Relaxed structures: amorphous C35B30N20Si15 at 2.586 g/cm³

A learned potential made each cell by melting and quenching, and DFT then relaxed it at 0 K.

A cell of the glass, at a fixed density (30 B, 35 C, 20 N and 15 Si atoms), relaxed in r2SCAN+rVV10:
100
Lattice="9.756 0 0 0 9.756 0 0 0 9.756" pbc="T T T"
B 6.122 3.629 0.013
C 2.914 0.258 0.063
Si 8.513 8.044 0.25
C 7.193 9.301 0.288
C 6.475 2.064 0.444
C 4.025 1.079 0.519
C 4.891 4.236 0.566
Si 3.105 2.68 0.974
N 0.69 4.248 1.001
Si 2.485 7.393 1.197
C 2.605 9.286 1.347
N 0.83 6.934 1.413
N 1.639 2.001 1.63
B 0.24 5.559 1.552
C 6.349 1.906 1.845
B 0.609 2.997 1.848
C 5.247 8.527 1.817
B 4.107 0.069 1.884
B 1.434 0.571 1.879
C 4.26 3.835 1.92
B 6.868 9.092 1.916
N 8.066 7.843 2.138
N 3.721 6.561 2.268
N 0.123 0.125 2.367
B 8.796 1.152 2.538
B 5.277 2.782 2.636
C 8.942 5.409 2.641
C 4.782 7.391 2.592
Si 0.037 8.121 2.644
C 7.191 0.974 2.697
B 3.941 5.096 2.834
C 9.249 2.641 2.894
B 7.922 6.522 2.881
C 4.155 0.412 3.431
B 8.964 4.047 3.402
B 0.013 5.904 3.998
N 7.07 6.341 4.044
C 5.555 2.552 4.12
C 0.536 7.264 4.142
C 3.143 9.725 4.135
B 6.961 1.724 4.173
Si 5.417 6.662 4.249
B 9.434 2.164 4.444
C 4.381 5.033 4.362
B 4.996 1.09 4.5
B 5.437 3.884 4.851
C 9.394 4.616 4.891
N 1.025 2.15 4.999
C 2.213 9.466 4.977
C 8.035 1.899 5.343
B 3.256 5.166 5.426
Si 7.771 5.487 5.404
Si 1.535 7.859 5.5
B 1.44 0.87 5.736
N 5.223 0.469 5.802
N 5.229 7.351 5.807
Si 0.797 3.515 5.977
C 6.469 4.23 5.974
B 8.471 0.491 6.069
C 2.709 6.505 6.136
N 7.684 8.981 6.284
B 7.597 3.197 6.352
N 2.526 4.119 6.388
Si 5.958 8.79 6.419
C 0.161 0.226 6.495
B 4.234 6.571 6.578
B 8.658 7.937 6.638
N 8.263 6.536 6.671
C 0.393 8.517 6.875
B 1.998 5.449 6.988
C 2.532 1.114 7.183
Si 4.381 0.671 7.266
B 5.888 4.753 7.344
N 4.667 5.52 7.521
B 0.882 1.231 7.604
C 0.472 2.802 7.714
Si 3.175 2.806 7.668
C 8.091 3.846 7.906
N 4.783 2.208 7.973
Si 8.953 5.636 7.957
N 5.123 9.023 8.002
C 1.033 5.623 8.145
C 1.217 8.428 8.28
C 8.935 2.733 8.377
B 2.12 0.075 8.456
C 6.815 4.415 8.582
B 1.775 6.967 8.615
C 0.112 0.584 8.907
C 8.784 1.541 9.115
Si 1.153 4.038 9.098
N 2.707 3.414 9.192
C 0.155 8.982 9.202
Si 4.403 5.748 9.275
B 6.972 5.908 9.263
B 5.029 2.066 9.422
N 8.313 6.429 9.367
N 2.993 6.764 9.427
N 5.826 6.715 9.524
Si 5.662 8.442 9.606
B 7.491 1.027 9.677

A cell of the glass, at a fixed density (30 B, 35 C, 20 N and 15 Si atoms), relaxed in r2SCAN+rVV10:
100
Lattice="9.756 0 0 0 9.756 0 0 0 9.756" pbc="T T T"
N 1.603 1.506 0.036
B 7.788 1.965 0.094
Si 8.324 8.966 0.349
N 7.294 0.62 0.381
B 2.054 0.229 0.52
B 0.799 5.66 0.536
N 3.542 3.42 0.572
C 0.675 4.061 0.652
B 4.344 4.599 0.826
C 2.535 7.215 1.027
C 7.124 2.882 1.215
B 7.315 4.477 1.3
C 4.743 8.159 1.305
C 1.499 6.531 1.609
Si 6.267 1.292 1.699
C 3.534 7.777 1.944
C 9.127 8.298 1.922
C 1.626 9.63 2.092
Si 3.593 2.99 2.24
B 0.7 3.34 2.155
B 6.052 8.177 2.192
N 4.6 1.563 2.276
C 6.799 5.525 2.315
C 7.05 6.92 2.328
C 0.749 8.449 2.347
C 4.272 4.745 2.426
C 8.438 7.306 2.598
B 7.742 2.763 2.676
B 2.904 9.117 2.855
C 6.274 9.536 2.915
C 9.29 2.668 2.974
N 1.965 2.813 2.952
B 4.8 0.442 3.149
B 1.435 7.193 3.135
B 5.588 5.09 3.2
Si 0.923 1.34 3.317
B 3.253 5.59 3.294
C 3.188 7.217 3.291
C 6.865 2.677 3.989
B 8.946 6.816 4.023
C 3.746 9.56 4.096
C 6.985 9.734 4.172
B 3.878 8.023 4.41
C 0.678 6.756 4.467
C 2.695 4.965 4.593
Si 8.577 3.01 4.723
B 2.282 3.343 4.695
B 5.726 3.397 4.733
B 7.249 1.298 4.792
C 5.72 4.97 4.787
N 7.866 6.947 5.001
B 1.476 5.693 5.218
B 3.485 0.729 5.334
Si 7.712 8.613 5.356
C 3.222 2.267 5.476
N 9.416 8.986 5.481
N 0.988 3.061 5.59
N 8.607 4.451 5.622
Si 4.174 5.652 5.604
N 4.406 7.415 5.556
Si 0.227 0.834 5.652
C 4.657 2.685 5.742
Si 7.245 5.551 5.706
B 0.517 7.84 5.664
C 8.318 1.643 5.987
B 0.193 4.234 6.104
N 3.715 0.045 6.662
B 2.042 2.408 6.67
C 1.093 5.24 6.746
Si 4.95 8.595 6.686
C 5.446 2.747 6.781
N 6.703 8.715 6.765
N 1.422 0.948 7.132
C 0.895 7.648 7.134
N 3.634 5.428 7.222
B 2.418 4.63 7.317
N 6.728 5.916 7.332
B 7.887 2.318 7.377
B 2.663 0.031 7.626
C 6.476 3.034 7.573
C 0.723 6.36 7.568
N 2.331 3.299 7.849
Si 6.719 7.507 7.992
N 5.016 7.847 8.28
B 0.436 8.086 8.543
Si 0.402 1.129 8.613
Si 6.442 4.682 8.563
Si 4.049 6.384 8.564
C 8.831 2.392 8.686
C 0.285 6.526 9.04
N 9.631 9.314 9.031
C 2.826 9.094 9.158
B 8.502 6.287 9.38
C 2.894 7.519 9.411
N 7.651 7.519 9.385
Si 2.097 3.109 9.523
B 9.101 3.746 9.512
N 5.046 5.314 9.507
C 7.969 4.857 9.639
B 4.277 8.41 9.557

A cell of the glass, at a fixed density (30 B, 35 C, 20 N and 15 Si atoms), relaxed in r2SCAN+rVV10:
100
Lattice="9.756 0 0 0 9.756 0 0 0 9.756" pbc="T T T"
B 9.472 5.72 0.049
Si 2.015 9.291 0.204
N 2.893 4.155 0.323
C 5.646 5.153 0.295
B 1.758 3.262 0.443
B 9.218 3.212 0.591
Si 4.47 1.17 0.658
C 8.201 6.297 0.746
Si 8.872 0.456 0.777
C 8.033 2.227 0.902
C 2.977 7.947 1.117
B 6.943 5.319 1.159
B 1.707 6.998 1.189
B 5.826 8.044 1.168
N 0.757 0.084 1.267
Si 4.337 4.234 1.274
N 0.721 3.229 1.418
N 4.611 2.552 1.713
C 4.233 7.886 1.698
C 8.272 7.266 1.856
B 4.599 9.443 1.901
C 6.939 8.009 2.312
B 8.098 9.077 2.322
N 7.037 4.633 2.471
C 0.975 6.96 2.534
Si 7.723 3.037 2.624
C 9.404 7.561 2.604
C 4.061 5.31 2.696
B 0.799 0.084 2.751
B 4.694 6.779 2.773
B 0.771 3.274 2.873
N 4.869 0.162 3.184
B 2.947 5.953 3.209
Si 4.943 1.885 3.256
N 1.613 0.974 3.425
C 6.211 7.201 3.416
C 9.383 8.841 3.368
N 9.194 3.298 3.524
C 1.766 6.772 3.632
N 6.577 2.251 3.718
Si 6.764 5.538 3.95
B 1.905 3.768 4.095
B 2.679 0.851 4.23
C 5.022 7.617 4.209
B 4.363 8.977 4.184
C 3.792 1.999 4.692
B 6.94 1.535 4.867
C 3.193 3.264 4.857
C 9.387 8.623 4.873
N 3.143 9.333 4.902
Si 9.346 4.188 5.023
N 1.282 4.604 5.09
N 8.041 5.3 5.138
B 1.772 7.195 5.12
B 4.494 6.544 5.204
C 8.337 1.114 5.333
C 5.623 5.492 5.507
C 8.456 9.434 5.455
C 0.53 7.929 5.772
C 5.903 0.961 5.94
C 2.997 6.573 5.867
C 4.556 1.577 6.005
C 3.523 3.913 6.063
B 2.336 5.028 6.228
B 7.071 5.579 6.196
C 9.213 1.679 6.273
B 5.074 4.357 6.33
Si 3.35 0.244 6.474
C 9.406 3.036 6.481
B 7.723 9.174 6.74
C 6.38 0.057 6.876
B 4.435 2.863 6.911
N 1.992 0.936 7.229
C 0.503 8.232 7.202
Si 0.344 0.452 7.405
Si 3.389 7.372 7.413
C 5.565 3.529 7.615
N 1.665 4.94 7.558
N 4.035 8.887 7.575
C 7.249 5.637 7.744
Si 0.56 3.711 7.924
B 8.793 8.62 8.013
C 6.833 3.174 8.305
B 7.891 4.308 8.308
Si 5.529 9.35 8.408
B 2.278 1.573 8.511
B 6.138 4.723 8.562
B 1.142 7.86 8.6
N 3.828 6.356 8.671
N 9.022 0.197 8.787
Si 7.623 7.121 8.807
N 1.423 2.59 8.911
Si 2.425 5.419 9.006
C 9.147 4.294 9.213
N 5.843 1.024 9.388
B 6.891 2.084 9.434
B 5.093 6.461 9.357
C 5.959 7.813 9.375
N 3.062 0.893 9.517
C 1.066 6.583 9.62

A cell of the glass, at a fixed density (30 B, 35 C, 20 N and 15 Si atoms), relaxed in r2SCAN+rVV10:
100
Lattice="9.756 0 0 0 9.756 0 0 0 9.756" pbc="T T T"
B 8.247 3.413 0.004
C 1.431 2.37 0.055
B 4.3 4.67 0.273
C 2.969 7.4 0.312
C 8.337 0.143 0.369
B 4.989 9.459 0.442
N 4.402 3.25 0.477
C 8.11 4.886 0.479
C 2.678 5.973 0.479
N 9.251 7.229 0.529
N 5.27 5.583 0.819
N 1.027 9.476 0.774
C 1.052 4.614 1.084
B 5.283 2.508 1.338
C 7.535 0.622 1.391
C 4.95 0.978 1.42
C 8.992 2.85 1.351
B 0.8 2.641 1.5
C 5.45 8.354 1.522
B 9.334 4.448 1.635
Si 6.722 4.913 1.623
C 2.081 5.373 1.626
B 5.529 6.75 1.729
B 7.695 2.172 1.766
B 6.177 9.695 1.782
Si 3.618 8.168 1.903
C 6.446 3.148 2.203
B 3.817 0.97 2.524
Si 9.241 6.991 2.496
Si 1.213 9.464 2.531
N 2.944 9.608 2.667
C 1.499 2.734 2.846
N 9.148 5.313 2.862
N 0.972 7.772 2.884
C 2.609 5.625 2.982
C 6.305 6.283 2.97
C 3.461 6.833 3.116
N 3.786 2.229 3.366
C 2.764 3.103 3.372
N 0.158 0.527 3.636
B 1.928 7.031 3.67
C 6.234 3.205 3.804
C 6.817 7.423 3.835
C 8.151 7.676 3.85
C 3.043 4.442 3.971
Si 0.499 2.114 4.219
B 4.928 2.607 4.289
B 8.786 0.012 4.394
B 7.475 2.35 4.417
N 8.755 2.945 4.361
Si 9.002 4.636 4.414
Si 6.249 5.044 4.454
B 1.858 5.41 4.584
B 3.687 7.196 4.555
C 7.444 0.814 4.7
B 5.939 8.393 4.739
N 4.519 8.264 5.044
C 8.76 8.384 5.029
C 6.367 0.099 5.171
N 0.704 4.844 5.228
N 2.361 6.771 5.199
B 3.782 4.716 5.362
N 7.711 5.236 5.365
N 4.984 5.529 5.558
C 4.611 2.201 5.721
N 1.232 2.158 5.838
B 3.894 9.301 5.85
B 5.176 0.739 5.968
N 2.497 9.222 6.192
C 8.873 7.932 6.316
Si 1.248 3.82 6.511
C 3.1 4.206 6.686
Si 8.127 6.241 6.714
B 3.665 2.743 6.756
B 5.157 6.376 6.763
Si 2.253 7.583 6.796
Si 1.69 0.848 6.858
B 5.252 1.931 7.215
N 6.475 6.748 7.337
C 3.817 6.764 7.544
B 4.578 0.327 7.57
B 9.54 8.611 7.675
N 0.374 0.36 7.829
B 3.263 5.297 7.791
C 3.597 1.582 7.882
C 6.443 2.455 7.985
N 1.053 7.717 8.014
C 0.459 4.432 8.084
C 9.272 5.45 8.088
Si 6.566 7.965 8.561
C 7.405 2.795 8.666
C 4.92 8.971 8.71
B 3.9 7.696 8.782
C 2.875 4.965 9.205
B 1.419 4.066 9.37
B 8.392 8.452 9.364
Si 0.244 0.915 9.476
Si 3.166 2.312 9.483
B 8.869 5.957 9.539
Si 1.138 7.947 9.717

A cell of the glass, at a fixed density (30 B, 35 C, 20 N and 15 Si atoms), relaxed in r2SCAN+rVV10:
100
Lattice="9.756 0 0 0 9.756 0 0 0 9.756" pbc="T T T"
B 2.718 5.047 0.053
B 8.565 3.04 0.158
C 0.771 8.288 0.305
B 2.196 7.637 0.436
C 8.331 6.344 0.451
C 6.475 9.384 0.481
N 1.258 5.141 0.6
C 3.584 1.124 0.683
Si 1.826 1.457 0.662
Si 5.298 4.033 0.715
B 7.636 0.68 0.765
C 4.422 7.801 0.972
N 3.665 4.462 1.197
B 5.816 8.22 1.407
N 8.856 3.422 1.55
C 3.199 7.876 1.592
B 0.231 9.03 1.63
B 6.039 0.603 1.792
N 0.783 0.661 1.873
B 4.369 0.695 1.882
N 1.748 2.871 1.902
Si 0.583 4.251 1.899
B 3.099 3.579 2.18
N 6.178 3.673 2.181
Si 8.03 6.867 2.202
C 7.46 0.994 2.313
N 8.961 8.37 2.46
Si 7.624 2.797 2.594
C 6.244 7.239 2.588
B 0.974 1.827 2.735
C 3.153 8.502 2.939
C 3.806 9.691 3.144
B 5.359 3.876 3.348
C 3.965 3.195 3.417
N 8.5 5.714 3.453
B 5.35 6.32 3.65
Si 8.194 9.504 3.551
B 0.074 5.217 3.702
B 6.001 8.041 3.869
C 2.652 7.533 3.992
N 0.678 2.302 4.065
C 3.682 2.145 4.254
N 7.894 3.034 4.292
C 3.718 6.551 4.29
B 4.235 0.705 4.415
C 5.805 4.944 4.439
N 6.773 9.064 4.465
Si 7.635 4.744 4.679
C 1.448 7.76 4.741
C 4.903 7.429 4.806
C 9.277 0.129 5.018
Si 9.034 2.011 5.138
Si 2.028 2.121 5.062
B 1.041 9.333 5.056
C 0.377 5.368 5.367
C 3.73 5.702 5.454
C 0.608 6.862 5.469
N 4.82 0.112 5.671
N 2.013 0.461 5.681
C 4.951 4.916 5.668
B 6.276 9.517 5.75
B 4.55 8.296 5.932
B 1.607 4.68 6.113
C 8.65 5.101 6.207
N 1.844 3.255 6.33
C 9.473 7.503 6.434
B 9.17 9.025 6.353
C 2.804 5.661 6.589
Si 3.34 0.186 6.736
N 8.955 2.475 6.798
C 5.023 4.365 6.935
B 8.258 6.509 6.902
C 3.674 8.217 7.199
B 8.654 3.854 7.267
B 3.587 4.676 7.551
B 2.913 6.878 7.594
Si 7.042 9.107 7.602
N 3.556 1.547 7.658
C 6.984 7.176 7.798
C 8.94 9.52 7.809
Si 2.267 2.679 7.931
C 9.603 7.064 7.988
Si 9.215 1.49 8.223
B 5.753 3.941 8.243
B 4.657 8.489 8.453
N 2.873 4.074 8.624
B 5.82 6.556 8.732
B 9.735 8.481 8.707
C 8.497 4.043 8.755
B 8.155 7.043 8.797
N 1.09 1.822 8.864
C 5.72 9.58 8.857
Si 4.642 1.39 9.015
N 5.495 2.859 9.165
C 6.117 5.156 9.245
C 3.006 6.625 9.158
C 4.422 7.271 9.366
B 7.673 5.099 9.468
N 8.207 1.651 9.612
Si 0.333 6.368 9.684

A cell of the glass, at a fixed density (30 B, 35 C, 20 N and 15 Si atoms), relaxed in r2SCAN+rVV10:
100
Lattice="9.756 0 0 0 9.756 0 0 0 9.756" pbc="T T T"
B 5.331 1.069 0.087
C 5.206 4.658 0.073
B 9.223 8.848 0.117
Si 1.695 7.971 0.467
Si 4.611 7.791 0.68
Si 1.616 4.92 0.905
B 3.149 2.444 1.025
Si 9.058 2.706 1.115
Si 8.387 5.067 1.118
C 2.282 1.078 1.189
N 7.52 3.538 1.221
B 7.124 8.986 1.227
N 0.136 4.213 1.27
C 0.343 8.782 1.393
B 4.796 1.614 1.637
B 5.043 4.573 1.636
C 6.096 7.838 1.723
C 3.094 8.097 1.747
B 3.169 9.72 1.938
B 0.854 0.622 2.036
Si 6.306 2.816 2.22
B 4.277 3.261 2.23
N 9.408 1.558 2.321
B 6.426 6.53 2.388
B 2.679 6.89 2.382
N 7.199 0.041 2.469
N 4.388 0.417 2.518
N 2.182 5.65 2.553
C 7.948 6.169 2.607
C 0.013 8.165 2.709
N 5.471 5.499 2.775
Si 5.688 9.16 2.943
C 8.756 7.357 3.06
Si 8.146 1.076 3.424
C 1.283 0.168 3.5
N 7.162 2.486 3.714
C 4.069 3.809 3.748
C 0.753 8.7 3.856
Si 2.496 4.8 4.101
B 5.119 4.894 4.085
C 8.017 5.783 4.07
B 2.131 2.397 4.329
C 1.813 0.948 4.483
C 3.614 2.686 4.48
N 1.296 3.58 4.451
C 8.476 7.102 4.492
N 5.767 8.692 4.617
B 7.856 3.22 4.738
C 8.188 4.713 4.874
N 8.179 0.309 5.085
C 0.759 8.322 5.242
Si 7.447 8.525 5.324
N 5.466 5.25 5.506
C 4.119 2.169 5.623
N 2.718 5.61 5.626
B 9.589 7.187 5.586
B 4.884 8.371 5.562
C 2.23 0.435 5.744
Si 0.365 3.481 5.945
C 8.55 2.555 6.03
C 8.827 4.978 6.2
C 1.495 9.061 6.205
C 3.349 1.14 6.341
B 8.278 1.107 6.306
C 5.226 2.694 6.373
B 5.837 4.07 6.42
Si 4.237 6.028 6.409
C 9.476 6.125 6.674
N 4.457 7.761 6.666
B 8.071 3.795 6.912
B 2.498 4.849 6.901
N 7.152 8.451 7.013
C 1.528 3.755 7.34
C 3.972 0.915 7.547
B 5.239 1.823 7.605
C 6.871 4.297 7.715
B 1.218 8.823 7.72
N 3.613 5.176 7.778
Si 5.728 8.22 7.957
B 8.111 8.676 8.101
B 7.117 5.641 8.429
C 9.617 8.351 8.368
Si 9.717 6.493 8.523
N 6.051 6.645 8.486
Si 7.852 1.187 8.55
C 1.67 3.203 8.599
B 3.636 9.632 8.568
C 2.235 9.065 8.847
C 6.155 1.975 8.876
B 6.151 3.57 8.942
B 0.84 1.949 8.954
B 3.831 4.5 9.044
N 9.179 2.108 9.245
N 8.312 5.814 9.312
C 4.94 9.25 9.327
B 1.81 0.688 9.479
B 5.169 6.149 9.467
C 7.768 9.26 9.582
C 2.68 3.631 9.672
N 1.291 6.337 9.702
